Relaxed structures: amorphous SiO2/HfO2 with an oxide layer of 50% Ga and 50% Pr

Each slab has the added oxide between SiO2 below and HfO2 above. Learned potentials melted, quenched and relaxed it. DFT then relaxed only its middle, for up to 12 steps.

A slab (Ga4Hf24O108Pr4Si24), relaxed in r2SCAN:
164
Lattice="10.5 0 0 0 10.5 0 0 0 29" pbc="T T F"
O 0.8 4.905 5.233
O 2.121 7.28 5.217
O 3.674 9.359 5.523
O 4.831 1.484 5.627
O 0.813 2.128 5.579
O 10.127 7.461 5.588
O 3.021 3.514 5.694
Si 0.868 6.426 5.801
O 6.137 9.443 5.858
Si 1.425 3.586 5.982
O 0.05 10.174 5.992
Si 4.831 10.38 6.101
Si 3.241 7.932 6.189
Si 4.372 2.923 6.383
O 5.405 4.219 6.367
O 4.287 6.705 6.374
Si 9.913 8.779 6.542
O 6.742 6.724 6.61
Si 0.687 0.964 6.729
O 8.355 8.876 6.772
Si 6.857 8.357 6.854
Si 5.452 5.758 6.981
O 1.055 6.288 7.42
O 2.126 0.716 7.471
O 1.073 3.748 7.557
O 2.691 8.242 7.707
O 4.603 10.493 7.693
O 4.023 2.496 7.926
O 10.264 1.556 7.952
O 0.096 8.623 8.004
Si 3.498 0.993 8.324
Si 1.317 7.613 8.31
O 6.269 8.581 8.34
O 5.309 5.519 8.587
Si 0.381 2.865 8.711
O 9.553 3.209 9.607
O 1.564 2.694 9.842
O 3.248 0.66 9.864
O 1.356 7.407 9.896
Si 6.338 8.84 9.945
Si 5.148 6.028 10.119
O 3.561 5.89 10.408
O 7.841 9.081 10.403
O 5.583 7.52 10.492
O 5.421 10.017 10.575
O 1.149 5.022 10.787
Si 2.108 6.314 10.925
O 8.567 6.272 10.903
Si 4.199 0.374 11.146
Si 9.194 2.769 11.15
O 6.062 5.128 11.075
Pr 9.687 8.141 11.087
Si 1.405 3.496 11.272
O 8.611 1.288 11.563
O 8.097 3.782 11.649
O 4.748 1.783 11.698
Si 7.566 5.288 11.667
O 0.098 2.852 11.958
O 2.002 6.957 12.348
O 3.285 10.153 12.31
O 2.525 3.495 12.445
O 0.785 9.405 12.924
Si 8.143 1.059 13.121
Si 5.368 2.087 13.187
O 7.534 5.79 13.246
O 6.537 0.904 13.321
O 5.89 3.571 13.409
O 9.427 7.852 13.475
Si 2.242 9.917 13.546
O 8.897 10.268 13.76
Ga 2.48 2.379 13.934
O 8.601 2.336 13.965
O 4.905 6.638 14.014
O 10.416 5.006 14.13
Pr 2.773 5.73 14.128
Si 10.088 9.216 14.062
Ga 9.071 6.212 14.192
O 1.686 0.788 14.268
O 4.194 1.8 14.257
Hf 6.104 5.119 14.714
O 2.832 8.893 14.678
O 1.932 3.575 15.262
Si 8.406 2.672 15.538
Pr 5.241 8.397 15.48
O 0.231 9.213 15.542
O 4.457 4.568 15.648
O 7.685 4.108 15.687
O 1.47 6.279 15.99
O 9.182 6.35 16.02
O 9.943 2.763 16.105
Hf 0.083 4.794 16.095
O 6.62 6.684 16.063
O 7.677 1.446 16.286
Ga 3.396 3.376 16.442
Hf 1.792 8.137 16.552
O 3.73 7.319 16.749
O 3.197 1.636 16.839
Pr 0.801 1.016 16.919
Hf 7.804 6.054 17.646
O 2.708 9.729 17.699
O 5.933 9.884 17.737
O 2.912 4.447 17.859
O 9.452 4.755 17.877
O 6.128 4.757 17.987
O 9.428 10.423 17.996
Hf 7.522 0.722 18.127
Hf 4.394 6.01 18.244
Hf 4.219 0.642 18.271
O 0.829 8.101 18.312
O 5.784 1.904 18.465
O 0.726 2.532 18.708
O 8.628 7.472 18.687
O 5.965 7.188 18.8
O 8.11 2.283 19.279
O 3.179 6.976 19.419
Hf 9.63 8.972 19.364
Hf 6.269 3.549 19.547
Hf 9.655 3.635 19.508
O 3.322 1.742 19.581
Hf 2.425 3.481 19.573
Hf 2.452 8.749 19.578
Ga 6.064 8.8 19.605
O 4.347 9.707 19.923
O 7.656 9.845 19.908
O 4.39 4.522 19.98
O 7.862 4.748 20.032
O 0.82 4.674 20.116
O 0.836 9.889 20.118
O 2.559 3.476 21.676
O 6.056 3.478 21.677
O 9.558 3.472 21.68
O 2.558 8.724 21.691
O 6.056 8.725 21.692
O 9.557 8.721 21.69
O 9.559 0.745 21.884
O 2.558 0.75 21.879
O 6.061 0.75 21.881
O 2.558 6.002 21.876
O 6.063 6.002 21.881
O 9.56 6 21.877
Hf 0.809 4.887 22.162
Hf 4.309 4.89 22.162
Hf 7.811 4.888 22.165
Hf 0.81 10.136 22.175
Hf 4.309 10.137 22.175
Hf 7.808 10.135 22.177
Hf 2.56 2.226 23.261
Hf 6.059 2.226 23.262
Hf 9.56 2.221 23.263
Hf 2.559 7.469 23.271
Hf 6.061 7.471 23.273
Hf 9.56 7.468 23.271
O 0.812 3.516 23.632
O 4.305 3.518 23.632
O 7.805 3.515 23.634
O 0.809 8.763 23.647
O 4.308 8.763 23.647
O 7.804 8.762 23.648
O 0.809 1.078 23.693
O 4.309 1.079 23.692
O 7.809 1.077 23.697
O 0.808 6.322 23.692
O 4.309 6.323 23.691
O 7.814 6.322 23.695

A slab (Ga4Hf24O108Pr4Si24), relaxed in r2SCAN:
164
Lattice="10.5 0 0 0 10.5 0 0 0 29" pbc="T T F"
O 8.537 1.519 5.284
O 7.627 9.33 5.32
O 7.318 6.586 5.386
O 9.685 7.836 5.516
O 0.241 3.421 5.626
O 8.149 4.062 5.559
O 1.026 5.926 5.79
Si 9.214 2.897 5.943
O 5.529 4.662 5.931
Si 7.677 0.293 6.014
Si 8.112 7.9 5.95
Si 7.079 5.138 6.12
O 2.837 4.144 6.178
O 6.146 0.677 6.448
Si 1.261 4.443 6.428
Si 0.442 7.311 6.368
O 1.574 8.473 6.634
Si 4.309 4.074 6.856
O 4.557 2.524 7.168
O 8.451 0.153 7.432
O 9.367 2.627 7.541
O 7.882 7.853 7.571
O 7.405 5.312 7.712
Si 5.653 1.527 7.767
O 10.353 6.924 7.819
O 3.285 7.091 7.932
O 0.984 4.418 8.047
Si 2.449 8.462 8.018
Si 8.473 1.536 8.301
O 4.376 4.827 8.291
O 7.002 2.208 8.37
O 3.362 9.729 8.366
Si 7.291 6.694 8.56
O 5.745 7.101 8.708
Si 4.351 6.326 8.867
O 5.202 0.693 9.076
Si 0.201 7.382 9.326
O 1.563 8.245 9.353
Si 0.391 4.399 9.574
O 9.005 0.852 9.711
O 9.675 8.578 9.714
Si 3.884 10.492 9.692
O 9.466 3.654 9.796
O 0.315 5.971 10.107
O 7.854 6.8 10.099
O 2.921 1.201 10.203
O 1.617 3.623 10.312
O 3.982 6.583 10.432
Si 9.287 9.93 10.472
O 4.148 9.351 10.799
Si 2.487 2.509 11.065
O 7.899 9.424 11.217
Ga 8.611 3.259 11.366
Si 7.555 7.765 11.424
Si 4.371 7.853 11.447
O 6.795 3.03 11.541
O 10.489 10.218 11.543
O 3.78 3.37 11.623
O 5.983 7.777 11.704
O 1.432 1.927 12.199
O 9.789 4.316 12.242
Si 5.309 3.023 12.297
O 9.12 1.694 12.397
Si 0.111 1.035 12.475
O 5.084 1.455 12.591
O 8.396 7.372 12.726
O 3.624 7.586 12.806
Pr 6.935 0.553 13.191
O 5.386 4.145 13.457
Si 10.319 4.555 13.684
Pr 3.41 5.498 13.658
O 1.143 5.374 14.002
O 0.346 0.569 14.061
Ga 8.27 6.909 14.488
O 0.183 3.137 14.614
O 9.132 5.262 14.578
O 6.242 9.511 14.934
O 6.58 1.929 15.065
O 6.514 6.811 15.07
Si 0.93 1.782 15.155
O 2.498 1.649 15.436
O 1.289 8.572 15.608
O 8.986 8.098 15.74
Hf 10.213 9.7 15.73
Pr 6.161 4.227 15.815
O 3.782 4.772 15.763
Si 5.902 8.152 15.828
O 4.3 8.009 15.991
Ga 6.484 0.499 16.193
O 8.322 0.168 16.336
O 0.159 1.184 16.436
Pr 0.076 4.887 16.523
O 8.202 4.859 16.966
Hf 2.624 8.213 16.97
O 6.593 8.408 17.303
O 5.085 0.274 17.378
Hf 3.157 1.484 17.404
O 2.049 6.293 17.381
O 1.99 3.257 17.487
O 5.22 5.803 17.611
O 2.442 10.104 17.627
O 4.633 2.993 17.685
Hf 3.433 4.782 17.791
O 10.237 9.661 17.772
O 10.018 6.659 17.91
Hf 9.008 1.225 18.016
O 9.902 3.069 18.026
Hf 8.613 8.271 18.039
O 7.232 2.045 18.258
Ga 8.529 5.104 18.738
O 7.814 9.98 18.965
O 7.768 6.878 19.142
O 2.088 8.197 19.142
Hf 5.853 9.955 19.168
O 2.095 1.381 19.25
Hf 5.843 2.96 19.359
Hf 0.906 3.064 19.362
O 1.958 4.819 19.448
Hf 5.877 6.34 19.371
Hf 0.884 6.586 19.401
Hf 1.069 9.976 19.361
O 7.051 4.534 19.62
O 5.002 8.214 19.73
O 10.084 1.104 19.776
O 4.563 4.684 19.811
O 4.94 1.153 19.859
O 9.967 4.829 19.884
O 10.081 8.299 19.884
O 0.713 2.949 21.504
O 5.961 2.953 21.483
O 0.712 6.453 21.506
O 5.959 6.458 21.485
O 0.713 9.956 21.505
O 5.958 9.964 21.481
O 3.432 2.956 21.687
O 8.686 2.95 21.691
O 3.429 6.457 21.683
O 8.686 6.454 21.694
O 3.429 9.957 21.685
O 8.685 9.953 21.689
Hf 4.548 1.207 21.966
Hf 9.803 1.202 21.986
Hf 4.547 4.707 21.967
Hf 9.801 4.702 21.988
Hf 4.546 8.208 21.964
Hf 9.802 8.205 21.988
Hf 1.968 2.953 23.086
Hf 7.209 2.952 23.072
Hf 1.968 6.455 23.086
Hf 7.209 6.455 23.073
Hf 1.968 9.955 23.087
Hf 7.209 9.956 23.07
O 5.916 1.211 23.442
O 5.915 4.709 23.44
O 5.916 8.214 23.436
O 0.672 1.206 23.463
O 3.117 1.204 23.503
O 8.358 1.201 23.505
O 0.671 4.704 23.463
O 3.115 4.706 23.501
O 8.355 4.702 23.504
O 0.672 8.206 23.463
O 3.116 8.204 23.502
O 8.356 8.205 23.506

A slab (Ga4Hf24O108Pr4Si24), relaxed in r2SCAN:
164
Lattice="10.5 0 0 0 10.5 0 0 0 29" pbc="T T F"
O 0.289 7.352 5.285
O 8.168 8.371 5.284
O 7.539 0.433 5.444
O 5.524 9.154 5.415
O 8.546 5.795 5.493
O 2.95 8.216 5.49
O 7.878 3.098 5.819
Si 9.219 7.242 5.818
Si 7.068 9.426 5.886
O 3.415 0.221 6.146
Si 4.06 9.236 6.145
O 9.895 1.526 6.213
O 10.325 4.081 6.191
Si 1.636 7.568 6.212
Si 8.265 1.59 6.321
O 1.94 2.366 6.339
Si 8.732 4.411 6.312
Si 0.412 2.685 6.755
O 2.099 6.208 6.985
Si 2.875 1.327 7.19
O 9.375 7.399 7.436
O 1.203 8.597 7.402
O 7.112 9.356 7.518
O 4.313 8.902 7.696
O 4.19 2.051 7.836
O 7.849 1.303 7.9
O 8.316 4.594 7.856
O 9.588 9.929 8.149
Si 10.303 8.498 8.199
O 1.874 0.763 8.38
O 0.317 2.795 8.384
O 5.764 4.244 8.385
O 3.12 4.274 8.41
Si 2.657 5.803 8.459
Si 8.041 10.284 8.485
Si 4.426 3.384 8.738
O 3.954 6.67 8.915
Si 7.253 4.349 9.068
Si 4.047 8.26 9.15
Si 0.984 1.686 9.415
O 1.595 6.106 9.647
O 0.044 8.165 9.756
O 7.253 2.953 9.965
O 2.66 8.553 9.968
O 5.297 8.7 10.042
O 7.689 9.942 9.993
O 7.537 5.498 10.18
O 4.635 3.126 10.322
O 5.601 0.807 10.423
O 10.335 1.05 10.389
Si 1.413 7.572 10.364
O 2.107 2.16 10.503
Si 5.974 2.329 10.735
Si 6.226 9.839 10.683
Si 7.848 5.892 11.742
O 9.379 6.367 11.948
Si 9.913 1.222 11.979
Si 2.41 1.652 12.027
O 1.324 7.385 11.969
O 8.953 2.527 12.115
O 6.75 6.987 12.161
O 6.412 9.576 12.224
O 2.962 0.182 12.369
O 6.217 2.505 12.358
O 0.869 1.704 12.719
O 7.586 4.639 12.734
O 9.257 10.484 12.691
O 3.323 2.783 12.768
Si 7.724 3.067 13.011
Si 0.033 6.9 12.99
Si 6.229 8.212 13.107
O 4.627 8.004 13.348
Ga 4.771 2.179 13.702
Pr 3.014 5.946 13.662
O 0.784 5.776 13.849
O 10.026 8.142 13.833
O 5.02 0.439 14.195
Hf 3.435 9.657 14.158
O 7.177 8.466 14.369
O 7.578 2.549 14.472
Hf 8.859 9.579 14.541
Ga 1.077 1.771 14.708
O 2.572 7.882 14.996
O 2.062 0.249 15.104
O 9.965 0.997 15.123
O 1.567 3.353 15.298
O 4.774 2.65 15.427
O 4.376 5.839 15.5
O 7.492 0.318 15.963
Ga 8.58 1.934 15.96
O 4.473 9.384 16.076
Hf 5.496 0.812 16.247
O 9.425 9.119 16.408
Hf 3.844 7.444 16.474
O 8.961 3.608 16.558
Pr 0.787 4.569 17.061
Pr 4.51 4.022 17.294
Pr 0.923 10.14 17.306
O 6.291 2.35 17.456
O 2.723 6.129 17.591
O 3.589 0.845 17.679
O 9.427 1.016 17.735
O 9.48 6.035 17.807
O 6.396 5.354 17.966
Hf 8.217 9.776 17.971
O 6.127 10.366 18.097
O 2.396 3.326 18.209
Hf 8.234 4.426 18.215
O 4.841 7.867 18.378
O 2.567 8.781 18.441
Ga 4.309 9.724 18.452
O 10.154 3.662 18.921
O 7.643 8.078 18.932
O 10.041 8.984 18.865
Hf 6.237 1.652 19.39
Hf 2.949 1.887 19.386
Hf 6.228 6.712 19.405
Hf 2.765 6.99 19.42
Hf 9.585 7.154 19.422
Hf 9.657 1.898 19.53
O 4.678 2.915 19.528
O 7.805 2.955 19.557
O 1.046 0.946 19.687
O 0.965 6.257 19.842
O 8.025 0.418 19.89
O 4.447 0.314 20.011
O 8.029 5.755 19.992
O 4.392 5.883 19.975
O 2.728 1.737 21.599
O 6.225 1.734 21.598
O 9.728 1.732 21.598
O 2.721 6.985 21.594
O 6.228 6.983 21.596
O 9.73 6.982 21.596
O 2.726 4.459 21.789
O 6.228 4.457 21.789
O 9.727 4.454 21.785
O 2.728 9.711 21.79
O 6.227 9.707 21.788
O 9.728 9.706 21.787
Hf 0.978 0.327 22.081
Hf 4.478 0.327 22.082
Hf 7.978 0.325 22.08
Hf 0.976 5.576 22.078
Hf 4.477 5.574 22.077
Hf 7.979 5.574 22.078
Hf 2.727 2.991 23.182
Hf 6.227 2.989 23.181
Hf 9.727 2.99 23.18
Hf 2.726 8.239 23.178
Hf 6.227 8.24 23.177
Hf 9.727 8.239 23.179
O 7.977 1.698 23.55
O 4.473 6.949 23.545
O 7.979 6.948 23.548
O 0.977 1.699 23.553
O 4.478 1.7 23.554
O 0.975 4.141 23.607
O 4.476 4.141 23.607
O 7.979 4.14 23.608
O 0.977 6.948 23.552
O 0.976 9.39 23.608
O 4.478 9.389 23.607
O 7.976 9.389 23.607

A slab (Ga4Hf24O108Pr4Si24), relaxed in r2SCAN:
164
Lattice="10.5 0 0 0 10.5 0 0 0 29" pbc="T T F"
O 8.62 4.161 5.206
O 5.714 4.137 5.399
O 0.747 5.16 5.364
O 2.702 7.331 5.492
O 5.277 7.773 5.678
O 3.892 2.138 5.826
O 7.341 6.293 5.816
Si 7.195 4.681 5.877
Si 10.064 4.243 6.026
O 3.81 9.864 6.004
O 3.202 4.806 6.115
Si 2.022 5.938 6.081
Si 4.367 3.67 6.249
Si 3.845 8.242 6.246
O 0.061 2.708 6.375
Si 6.628 7.547 6.532
O 7.486 8.92 6.464
O 9.301 0.423 6.645
Si 3.911 0.792 6.784
Si 8.727 9.537 7.296
O 7.202 4.192 7.415
O 9.757 8.275 7.378
Si 9.943 1.676 7.499
O 9.688 4.899 7.477
O 1.394 6.51 7.464
O 2.667 0.768 7.795
O 5.21 1.019 7.78
O 4.679 3.568 7.838
O 3.847 7.892 7.85
O 6.277 7.185 8.099
Si 0.535 7.675 8.184
Si 8.517 4.153 8.334
O 1.433 8.998 8.428
O 8.979 2.593 8.451
O 0.371 0.977 8.631
O 8.257 10.079 8.746
Si 1.675 0.043 8.832
Si 5.148 2.332 8.767
Si 4.896 7.31 8.957
O 8.212 5.039 9.616
O 0.15 6.956 9.578
O 3.969 2.024 9.827
O 6.456 2.626 9.754
O 4.554 6.032 9.873
O 4.863 8.557 10.03
O 2.124 0.072 10.335
Si 8.09 10.269 10.344
O 6.51 10.397 10.573
Si 3.151 1.169 10.919
O 8.491 1.274 10.944
Si 0.727 6.301 10.949
O 2.24 5.861 10.97
Si 8.687 5.088 11.14
O 8.818 9.064 11.126
Si 7.239 2.368 11.174
O 10.319 4.931 11.236
Si 5.293 9.563 11.215
Si 3.836 5.793 11.363
O 4.206 0.188 11.694
O 8.13 3.674 11.736
O 2.296 2.218 11.761
O 8.297 6.503 11.807
O 0.254 7.395 12.05
O 4.341 4.468 12.06
Si 9.182 7.87 12.175
O 4.021 7.035 12.396
O 6.315 2.06 12.466
O 5.871 8.795 12.508
Pr 0.107 2.475 12.706
O 0.936 0.62 13.498
Pr 3.649 2.856 13.546
Si 4.928 7.843 13.467
O 9.037 8.301 13.694
O 1.441 3.888 14.024
O 7.788 0.509 14.115
Si 6.675 1.628 14.056
O 4.005 8.855 14.315
O 5.795 6.941 14.43
O 5.245 1.093 14.617
O 7.063 3.033 14.847
Ga 10.261 7.887 15.033
O 9.936 2.234 15.103
Hf 0.692 0.717 15.408
O 1.157 6.731 15.401
O 2.749 1.323 15.496
Ga 0.932 4.842 15.481
O 3.986 3.748 15.632
Hf 4.061 10.217 15.697
Pr 5.696 5.202 15.841
Pr 7.681 9.423 15.834
O 10.276 9.546 15.818
O 8.825 7.358 16.101
O 9.721 4.722 16.278
Hf 8.52 2.925 16.362
O 7.789 1.082 16.951
O 2.802 9.214 16.985
O 5.461 9.569 16.95
Hf 3.045 2.739 17.067
O 1.615 4.134 17.114
O 3.979 6.299 17.132
O 7.277 4.338 17.271
Ga 9.609 6.307 17.312
Ga 2.356 7.409 17.333
O 1.162 1.309 17.382
O 4.184 1.22 17.968
O 0.821 6.496 18.089
O 9.035 2.718 18.43
O 4.38 3.844 18.39
O 8.066 9.356 18.395
O 8.311 6.438 18.629
Hf 4.361 9.47 18.758
Hf 7.908 0.916 18.907
Hf 1.104 4.58 19.077
Hf 4.408 6.11 19.078
O 3.226 7.811 19.053
Hf 7.884 4.302 19.193
O 5.703 7.858 19.167
Hf 1.106 1.006 19.282
O 2.116 2.745 19.312
O 6.664 2.574 19.463
Hf 4.735 2.303 19.578
Hf 7.58 7.965 19.588
O 2.782 0.043 19.808
O 5.992 0.144 19.759
O 9.726 0.426 19.799
O 9.778 4.887 19.827
O 2.702 5.372 19.857
O 6.199 5.351 19.852
O 0.951 3.876 21.434
O 4.45 3.882 21.432
O 7.958 3.876 21.434
O 0.955 9.125 21.442
O 4.453 9.13 21.439
O 7.962 9.125 21.443
O 0.95 1.153 21.637
O 4.452 1.155 21.631
O 7.954 1.152 21.636
O 0.953 6.404 21.635
O 4.454 6.408 21.627
O 7.955 6.405 21.631
Hf 2.7 0.042 21.924
Hf 6.202 0.043 21.924
Hf 9.704 0.04 21.928
Hf 2.704 5.293 21.915
Hf 6.203 5.295 21.915
Hf 9.704 5.291 21.92
Hf 0.951 2.631 23.022
Hf 4.451 2.631 23.016
Hf 7.952 2.629 23.02
Hf 0.954 7.877 23.026
Hf 4.455 7.878 23.021
Hf 7.957 7.875 23.025
O 2.702 1.485 23.446
O 6.2 1.485 23.444
O 9.7 1.483 23.45
O 2.701 3.926 23.39
O 6.2 3.925 23.386
O 9.701 3.925 23.395
O 2.707 6.731 23.443
O 6.204 6.732 23.442
O 9.703 6.73 23.448
O 2.702 9.174 23.398
O 6.205 9.174 23.395
O 9.707 9.172 23.404

A slab (Ga4Hf24O108Pr4Si24), relaxed in r2SCAN:
164
Lattice="10.5 0 0 0 10.5 0 0 0 29" pbc="T T F"
O 6.755 5.609 5.314
O 3.919 6.022 5.304
O 9.316 6.219 5.321
O 10.026 8.776 5.32
O 8.464 3.611 5.488
O 1.366 6.71 5.487
O 8.96 0.891 5.703
Si 8.218 5.173 5.887
Si 10.4 7.28 5.888
O 2.693 2.35 6.001
Si 5.292 5.45 5.987
O 5.055 3.831 6.055
O 0.951 0.298 6.168
Si 9.948 10.167 6.171
Si 2.692 6.386 6.338
Si 8.991 2.382 6.407
O 4.995 1.237 6.695
Si 4.161 2.634 6.673
O 0.071 2.704 6.68
Si 1.38 1.749 6.766
O 3.12 7.67 7.232
O 5.299 9.043 7.307
O 2.547 5.173 7.431
O 5.401 6.365 7.354
O 8.339 5.241 7.506
O 10.437 7.407 7.519
O 9.418 9.768 7.669
Si 5.199 0.071 7.822
O 8.08 2.36 7.761
Si 4.609 7.704 7.89
O 3.86 3.095 8.195
O 1.715 1.569 8.33
O 6.625 0.3 8.529
Si 9.597 8.398 8.519
O 3.906 0.121 8.8
Si 3.162 4.442 8.759
O 8.208 7.57 8.788
Si 8.342 5.941 8.947
Si 7.782 1.37 9.023
Si 2.629 0.977 9.515
O 1.675 4.224 9.47
O 9.889 5.769 9.486
O 4.638 7.702 9.452
O 9.144 0.821 9.806
O 10.295 8.477 9.967
O 6.981 2.262 10.101
O 4.063 4.633 10.114
O 7.317 5.532 10.122
Si 0.306 4.654 10.206
O 1.398 0.284 10.432
O 9.781 3.443 10.435
O 3.288 2.022 10.603
Si 10.312 0.583 10.962
Si 3.915 3.433 11.235
Si 9.701 8.305 11.496
Si 6.548 2.015 11.62
Si 7.386 6.162 11.645
O 8.245 7.592 11.592
Pr 4.532 8.041 11.579
O 0.684 5.172 11.719
O 2.682 6.943 11.803
O 5.992 0.486 11.861
O 5.37 3.095 11.895
O 9.692 9.874 11.896
O 0.027 1.687 12.152
Ga 9.337 3.302 12.175
O 5.934 6.361 12.272
O 3.002 3.764 12.515
O 8.293 5.134 12.529
Si 1.373 6.417 12.506
O 0.205 7.574 12.54
O 7.818 2.232 12.591
O 3.78 0.048 13.207
Si 5.381 10.492 13.307
Pr 2.123 1.697 13.407
O 5.764 8.916 13.519
O 9.711 3.558 13.979
O 1.836 6.016 14.032
Ga 8.698 5.027 14.345
O 6.14 0.807 14.477
Pr 3.973 4.803 14.536
Pr 8.729 1.505 14.751
O 3.923 2.5 14.795
O 9.566 9.965 15.106
O 7.172 4.484 15.188
O 9.737 6.273 15.198
Ga 5.796 8.27 15.245
O 0.685 1.882 15.28
Ga 1.041 6.014 15.7
O 5.024 6.676 15.728
O 7.502 8.033 15.77
Hf 9.388 8.235 15.868
Hf 4.901 1.333 16.052
O 4.891 9.623 16.234
O 1.992 4.602 16.341
O 6.742 2.274 16.502
Si 6.615 3.893 16.579
O 1.061 7.674 16.568
O 5.018 4.251 16.733
Hf 1.12 2.763 16.934
O 2.989 1.714 17.075
O 9.901 3.796 17.529
Hf 5.246 6.12 17.741
O 7.151 4.752 17.881
O 3.655 7.369 17.926
O 9.551 8.263 17.895
O 4.989 0.77 18.091
O 0.491 1.115 18.125
Hf 4.522 9.089 18.196
O 6.367 7.664 18.5
Hf 1.135 8.251 18.501
O 2.608 9.759 18.691
Hf 3.092 1.365 19.009
O 2.139 3.184 19.012
O 7.747 2.284 19.144
Hf 8.784 4.176 19.09
O 7.748 10.12 19.146
Hf 9.49 0.902 19.339
O 1.393 6.503 19.367
Hf 8.223 8.041 19.355
O 4.443 5.514 19.537
Hf 6.272 1.018 19.603
Hf 2.589 4.956 19.683
O 9 6.153 19.665
O 4.678 2.368 19.95
O 10.199 9.503 19.913
O 10.011 2.749 20.016
O 5.094 9.766 20.004
O 3.318 0.902 21.54
O 8.569 0.907 21.537
O 3.322 4.402 21.54
O 8.572 4.408 21.539
O 3.324 7.907 21.543
O 8.576 7.9 21.54
O 0.594 0.901 21.733
O 5.843 0.903 21.736
O 0.597 4.402 21.735
O 5.847 4.403 21.734
O 0.602 7.901 21.734
O 5.849 7.901 21.736
Hf 4.729 2.653 22.024
Hf 9.979 2.652 22.021
Hf 4.733 6.152 22.024
Hf 9.982 6.153 22.024
Hf 4.73 9.651 22.025
Hf 9.982 9.65 22.02
Hf 2.065 0.9 23.122
Hf 7.314 0.902 23.122
Hf 2.065 4.4 23.124
Hf 7.316 4.402 23.123
Hf 2.068 7.901 23.125
Hf 7.318 7.901 23.124
O 0.916 2.65 23.55
O 3.356 2.651 23.492
O 8.607 2.655 23.49
O 3.359 6.149 23.493
O 8.61 6.152 23.496
O 0.917 9.65 23.549
O 3.359 9.653 23.498
O 8.608 9.654 23.488
O 6.166 2.654 23.551
O 0.918 6.152 23.554
O 6.169 6.152 23.553
O 6.168 9.651 23.55

A slab (Ga4Hf24O108Pr4Si24), relaxed in r2SCAN:
164
Lattice="10.5 0 0 0 10.5 0 0 0 29" pbc="T T F"
O 9.346 1.275 5.236
O 10.116 6.56 5.221
O 10.09 9.16 5.152
O 9.196 4.045 5.367
O 2.081 8.043 5.461
Si 0.441 7.893 5.733
O 7.469 5.895 5.902
Si 9.2 10.285 5.927
Si 9.087 5.543 6.012
O 7.614 9.796 6.024
O 4.703 9.292 6.051
O 5.853 1.203 6.218
Si 9.341 2.633 6.156
O 4.55 5.86 6.208
Si 3.198 8.731 6.533
Si 6.062 10.117 6.563
O 5.995 3.833 6.679
Si 6.083 5.442 6.675
O 8.076 2.392 7.136
O 0.166 2.857 7.059
O 2.293 9.936 7.127
Si 6.465 2.39 7.161
O 10.027 10.475 7.333
Si 3.392 6.002 7.409
O 0.282 7.858 7.374
O 1.754 5.787 7.476
O 9.614 5.577 7.589
O 3.493 7.612 7.686
Si 1.002 10.329 8.027
O 6.267 6.156 8.118
Si 0.398 6.431 8.185
O 6.15 9.936 8.179
O 3.85 4.76 8.379
O 1.461 1.271 8.608
Si 0.568 2.601 8.601
O 6.029 2.026 8.678
O 1.511 3.759 9.161
Si 6.472 0.586 9.277
O 1.057 9.419 9.371
O 9.755 2.492 9.57
Si 3.046 3.983 9.571
Si 6.548 6.617 9.665
O 7.969 0.554 9.819
O 0.264 6.544 9.762
O 8.135 6.677 9.823
O 3.67 2.566 10.096
O 5.902 8.077 10.095
O 5.353 0.354 10.527
Si 9.115 1.434 10.634
O 3.01 5.084 10.731
O 5.943 5.523 10.705
Si 9.463 7.012 10.686
O 9.532 8.631 10.786
Si 0.373 9.514 10.831
O 10.358 0.513 11.121
Si 4.62 1.892 11.24
Si 5.431 9.124 11.25
O 5.824 2.971 11.428
O 3.908 8.815 11.594
O 8.389 1.977 11.937
Si 5.897 4.519 11.976
O 1.365 9.01 12.005
O 9.523 6.419 12.126
Si 3.01 5.234 12.316
O 6.453 9.339 12.418
O 4.027 1.447 12.618
O 2.601 6.737 12.642
Si 2.72 8.362 12.612
O 4.508 4.808 12.826
O 2.03 4.116 12.985
O 7.132 4.637 12.982
Ga 8.213 3.171 13.283
O 9.75 4.084 13.532
Si 0.759 4.119 14.052
O 3.03 8.715 14.124
Pr 7.175 10.395 14.293
Pr 9.264 6.49 14.354
O 7.587 2.175 14.67
Pr 3.535 2.49 14.734
O 0.842 5.524 14.793
O 1.07 2.832 14.935
O 9.467 0.238 15.366
O 7.794 8.377 15.406
Ga 3.291 9.826 15.514
O 2.226 0.773 15.609
O 5.106 10.411 15.568
O 0.183 7.788 15.817
O 5.455 2.679 16.129
O 3.315 4.398 16.118
Hf 0.323 1.542 16.308
Ga 7.429 2.514 16.527
O 8.399 5.923 16.48
Pr 2.151 6.429 16.456
Hf 9.546 9.142 16.545
O 5.301 6.177 16.753
O 9.301 2.968 16.918
O 2.887 8.757 16.934
Hf 6.887 7.278 17.037
Hf 4.978 4.248 17.249
Ga 5.659 0.006 17.367
O 7.272 0.875 17.566
O 0.232 10.273 17.682
O 7.055 3.881 17.802
O 5.514 8.674 17.825
O 1.203 2.056 17.994
O 8.197 8.722 17.979
Hf 8.794 4.825 18.086
O 0.584 5.137 18.056
O 4.268 0.412 18.519
Hf 3.633 8.79 18.709
O 4.279 3.539 18.91
O 7.436 6.4 18.855
O 2.629 7.064 18.867
Hf 0.849 3.303 19.501
Hf 0.758 0.394 19.556
Hf 7.817 0.885 19.725
Hf 1.028 6.244 19.739
O 9.948 7.362 19.673
O 9.747 1.841 19.764
Hf 8.133 8.048 19.847
Hf 4.257 1.892 19.91
O 6.269 1.986 20.112
O 9.742 4.562 20.065
O 2.371 9.651 20.058
O 6.667 9.662 20.118
O 2.212 1.881 20.184
O 2.199 4.603 20.216
O 9.439 9.842 20.194
O 0.832 0.638 21.803
O 4.343 0.633 21.807
O 7.843 0.637 21.805
O 0.826 5.886 21.8
O 4.342 5.882 21.802
O 7.831 5.888 21.803
O 0.832 3.362 21.994
O 4.335 3.357 21.991
O 7.832 3.361 21.995
O 0.837 8.612 21.989
O 4.34 8.609 21.995
O 7.838 8.611 22
Hf 2.583 4.476 22.281
Hf 6.084 4.479 22.286
Hf 9.581 4.48 22.284
Hf 2.588 9.728 22.286
Hf 6.091 9.728 22.289
Hf 9.588 9.732 22.287
Hf 0.833 1.895 23.385
Hf 4.336 1.895 23.386
Hf 7.835 1.895 23.386
Hf 0.834 7.146 23.38
Hf 4.337 7.142 23.383
Hf 7.837 7.142 23.387
O 2.584 5.853 23.745
O 2.585 0.603 23.754
O 6.092 0.604 23.758
O 9.588 0.604 23.76
O 2.584 3.044 23.811
O 6.081 3.046 23.815
O 9.583 3.046 23.813
O 6.086 5.853 23.759
O 9.582 5.854 23.755
O 2.585 8.293 23.811
O 6.085 8.294 23.817
O 9.591 8.295 23.813
